Relaxed structures: Pnma PdGe(011) on Pnma Mg2SiO4(100)

2 cells of PdGe(011) on 3 of Mg2SiO4(100), with [100] along [010]; the film is strained by +3.0% and −1.5% in the plane and −1.1% along its normal. The learned potential PET-MAD placed the film on the substrate, for up to three pairs of terminations. DFT then relaxed up to 6 Å on each side of the interface, with the rest of the substrate held and the rest of the film rigid, and the same atoms of each slab alone.

The interface (32 Ge, 48 Mg, 96 O, 32 Pd and 24 Si atoms), relaxed in r2SCAN+rVV10:
232
Lattice="0 5.9408 0 -14.2181 0 0 0 0 44.8" pbc="T T F"
Mg -12.041 4.458 6.585
Mg -7.301 4.458 6.585
Mg -2.562 4.458 6.585
O -12.895 0.153 6.798
O -8.155 0.153 6.798
O -3.416 0.153 6.798
O -12.892 2.82 6.801
O -8.153 2.82 6.801
O -3.414 2.82 6.801
Si -12.243 1.486 7.473
Si -7.503 1.486 7.473
Si -2.764 1.486 7.473
O -10.654 1.486 7.631
O -5.915 1.486 7.631
O -1.175 1.486 7.631
O -10.751 4.456 7.976
O -6.012 4.456 7.976
O -1.272 4.456 7.976
Mg -9.515 0.046 8.461
Mg -4.775 0.046 8.461
Mg -0.036 0.046 8.461
Mg -9.514 2.926 8.461
Mg -4.774 2.926 8.461
Mg -0.035 2.926 8.461
O -12.95 1.485 8.992
O -8.211 1.485 8.992
O -3.471 1.485 8.992
O -13.103 4.456 9.376
O -8.364 4.456 9.376
O -3.624 4.456 9.376
Si -11.495 4.456 9.481
Si -6.756 4.456 9.481
Si -2.016 4.456 9.481
O -10.788 3.16 10.166
O -6.049 3.16 10.166
O -1.31 3.16 10.166
O -10.787 5.751 10.169
O -6.048 5.751 10.169
O -1.308 5.751 10.169
Mg -11.829 1.485 10.711
Mg -7.089 1.485 10.711
Mg -2.35 1.485 10.711
Mg -14.169 4.456 11.281
Mg -9.43 4.456 11.281
Mg -4.69 4.456 11.281
O -13.155 0.187 11.887
O -8.416 0.187 11.887
O -3.677 0.187 11.887
O -13.155 2.784 11.887
O -8.416 2.784 11.887
O -3.677 2.784 11.887
Si -13.871 1.485 12.59
O -10.747 1.485 12.615
Si -9.132 1.485 12.59
O -6.008 1.485 12.615
Si -4.392 1.485 12.59
O -1.268 1.485 12.615
O -10.532 4.456 12.992
O -5.793 4.456 12.992
O -1.053 4.456 12.992
Mg -11.848 0 13.542
Mg -7.109 0 13.542
Mg -2.37 0 13.542
Mg -11.848 2.97 13.542
Mg -7.109 2.97 13.542
Mg -2.37 2.97 13.542
O -13.165 1.485 14.091
O -8.425 1.485 14.091
O -3.686 1.485 14.091
O -12.95 4.456 14.468
Si -9.826 4.456 14.493
O -8.21 4.456 14.468
Si -5.087 4.456 14.493
O -3.471 4.456 14.468
Si -0.347 4.456 14.493
O -10.541 3.157 15.196
O -5.802 3.157 15.196
O -1.063 3.157 15.196
O -10.541 5.754 15.196
O -5.802 5.754 15.196
O -1.063 5.754 15.196
Mg -9.519 1.485 15.804
Mg -4.78 1.485 15.804
Mg -0.041 1.485 15.804
Mg -11.889 4.456 16.337
Mg -7.15 4.456 16.337
Mg -2.41 4.456 16.337
O -12.911 0.187 16.945
O -8.172 0.187 16.945
O -3.432 0.187 16.945
O -12.911 2.784 16.945
O -8.172 2.784 16.945
O -3.432 2.784 16.945
Si -12.196 1.485 17.648
Si -7.456 1.485 17.648
Si -2.717 1.485 17.648
O -10.58 1.485 17.673
O -5.841 1.485 17.673
O -1.101 1.485 17.673
O -10.795 4.456 18.05
O -6.056 4.456 18.05
O -1.316 4.456 18.05
Mg -9.479 0 18.599
Mg -4.739 0 18.599
Mg 0 0 18.599
Mg -9.479 2.97 18.599
Mg -4.739 2.97 18.599
Mg 0 2.97 18.599
O -12.902 1.485 19.148
O -8.162 1.485 19.148
O -3.423 1.485 19.148
O -13.117 4.456 19.526
O -8.377 4.456 19.526
O -3.638 4.456 19.526
Si -11.501 4.456 19.551
Si -6.762 4.456 19.551
Si -2.022 4.456 19.551
O -10.786 3.157 20.254
O -6.046 3.157 20.254
O -1.307 3.157 20.254
O -10.786 5.754 20.254
O -6.046 5.754 20.254
O -1.307 5.754 20.254
Mg -7.065 1.482 20.846
Mg -11.82 1.495 20.871
Mg -2.315 1.488 20.861
Mg -4.687 4.449 21.4
Mg -14.189 4.465 21.419
Mg -9.461 4.471 21.417
O -13.162 0.219 22.011
O -8.432 0.202 21.978
O -3.67 0.18 21.975
O -13.142 2.805 22.023
O -8.435 2.795 22.005
O -3.687 2.772 22.004
Si -13.87 1.518 22.719
Si -9.133 1.491 22.696
O -6 1.454 22.732
Si -4.385 1.464 22.678
O -1.262 1.492 22.739
O -10.74 1.505 22.79
O -1.091 4.428 23.109
O -5.812 4.47 23.125
O -10.552 4.57 23.216
Mg -7.103 2.972 23.638
Mg -7.134 5.888 23.614
Mg -11.917 0.002 23.664
Mg -2.376 2.968 23.705
Mg -2.38 5.896 23.651
Mg -11.854 3.02 23.75
O -3.68 1.438 24.189
O -13.136 1.51 24.227
O -8.358 1.463 24.178
O -8.197 4.437 24.496
O -3.511 4.438 24.508
O -12.989 4.49 24.527
Si -5.09 4.356 24.609
Si -0.379 4.457 24.616
Si -9.778 4.453 24.667
O -5.757 3.025 25.245
O -1.026 5.825 25.223
O -10.442 3.127 25.307
O -1.011 3.12 25.303
O -5.801 5.642 25.431
O -10.293 5.808 25.539
Mg -4.813 1.441 25.774
Mg -0.129 1.492 25.802
Mg -9.313 1.684 25.834
Ge -6.432 5.039 27.293
Ge -2.981 5.768 27.422
Ge -13.628 4.896 27.526
Ge -10.217 5.599 27.474
Pd -8.638 3.842 28.172
Pd -12.265 0.842 28.345
Pd -8.029 0.8 28.272
Pd -1.586 3.89 28.327
Pd -5.145 0.899 28.432
Pd -4.455 3.929 28.545
Pd -0.869 0.804 28.578
Pd -11.55 3.862 28.581
Ge -10.059 1.982 29.126
Ge -6.599 2.725 29.106
Ge -2.978 1.997 29.201
Ge -13.674 2.718 29.219
Ge -8.089 4.932 30.369
Ge -0.984 4.945 30.464
Ge -11.654 5.622 30.473
Ge -4.506 5.621 30.474
Pd -6.65 0.875 31.111
Pd -13.723 0.887 31.181
Pd -3.073 3.735 31.197
Pd -10.172 3.763 31.207
Pd -9.553 0.83 31.376
Pd -6.009 3.815 31.436
Pd -2.456 0.826 31.51
Pd -13.114 3.806 31.516
Ge -11.625 1.957 32.324
Ge -4.572 1.954 32.315
Ge -8.087 2.667 32.296
Ge -0.987 2.67 32.336
Ge -9.746 4.91 33.391
Ge -2.638 4.91 33.391
Ge -13.306 5.674 33.388
Ge -6.197 5.674 33.388
Pd -8.296 0.832 34.219
Pd -1.187 0.832 34.219
Pd -11.851 3.811 34.217
Pd -4.742 3.811 34.217
Pd -11.216 0.781 34.52
Pd -4.106 0.781 34.52
Pd -7.659 3.854 34.516
Pd -0.55 3.854 34.516
Ge -13.322 1.966 35.291
Ge -6.213 1.966 35.291
Ge -9.771 2.674 35.289
Ge -2.662 2.674 35.289
Ge -11.33 4.921 36.519
Ge -4.221 4.921 36.519
Ge -7.778 5.655 36.515
Ge -0.669 5.655 36.515
Pd -9.883 0.932 37.14
Pd -2.774 0.932 37.14
Pd -13.439 3.708 37.142
Pd -6.33 3.708 37.142
Pd -12.735 0.867 37.395
Pd -5.626 0.867 37.395
Pd -9.178 3.765 37.398
Pd -2.069 3.765 37.398
Ge -7.769 1.865 38.24
Ge -0.66 1.865 38.24
Ge -11.326 2.766 38.239
Ge -4.217 2.766 38.239

The strained slab of Pnma PdGe(011) alone (32 Ge and 32 Pd atoms), relaxed in r2SCAN+rVV10:
64
Lattice="0 5.9408 0 -14.2181 0 0 0 0 24" pbc="T T F"
Ge -13.704 4.9 6.571
Ge -6.595 4.9 6.571
Ge -10.15 5.753 6.57
Ge -3.041 5.753 6.57
Pd -12.297 0.825 7.495
Pd -5.188 0.825 7.495
Pd -8.743 3.887 7.494
Pd -1.634 3.887 7.494
Pd -8.02 0.777 7.714
Pd -0.911 0.777 7.714
Pd -11.574 3.934 7.714
Pd -4.465 3.934 7.714
Ge -10.144 1.977 8.29
Ge -3.035 1.977 8.29
Ge -13.698 2.735 8.289
Ge -6.589 2.736 8.29
Ge -8.116 4.989 9.594
Ge -1.007 4.989 9.594
Ge -11.67 5.662 9.594
Ge -4.561 5.662 9.594
Pd -13.767 0.925 10.322
Pd -6.658 0.925 10.322
Pd -10.213 3.786 10.325
Pd -3.104 3.786 10.325
Pd -9.608 0.865 10.615
Pd -2.499 0.865 10.615
Pd -13.162 3.845 10.615
Pd -6.053 3.846 10.616
Ge -11.694 2.002 11.468
Ge -4.585 2.002 11.468
Ge -8.139 2.707 11.466
Ge -1.03 2.707 11.466
Ge -9.801 4.945 12.539
Ge -2.692 4.945 12.539
Ge -13.36 5.709 12.536
Ge -6.251 5.709 12.536
Pd -8.35 0.867 13.367
Pd -1.241 0.867 13.367
Pd -11.905 3.846 13.365
Pd -4.796 3.846 13.365
Pd -11.27 0.816 13.668
Pd -4.16 0.816 13.668
Pd -7.713 3.889 13.664
Pd -0.604 3.889 13.664
Ge -13.376 2.001 14.439
Ge -6.267 2.001 14.439
Ge -9.825 2.709 14.437
Ge -2.716 2.709 14.437
Ge -11.384 4.956 15.667
Ge -4.275 4.956 15.667
Ge -7.832 5.69 15.663
Ge -0.723 5.69 15.663
Pd -9.937 0.967 16.288
Pd -2.828 0.967 16.288
Pd -13.493 3.742 16.29
Pd -6.384 3.742 16.29
Pd -12.789 0.902 16.542
Pd -5.68 0.902 16.542
Pd -9.232 3.8 16.546
Pd -2.123 3.8 16.546
Ge -7.823 1.9 17.388
Ge -0.714 1.9 17.388
Ge -11.38 2.801 17.387
Ge -4.271 2.801 17.387
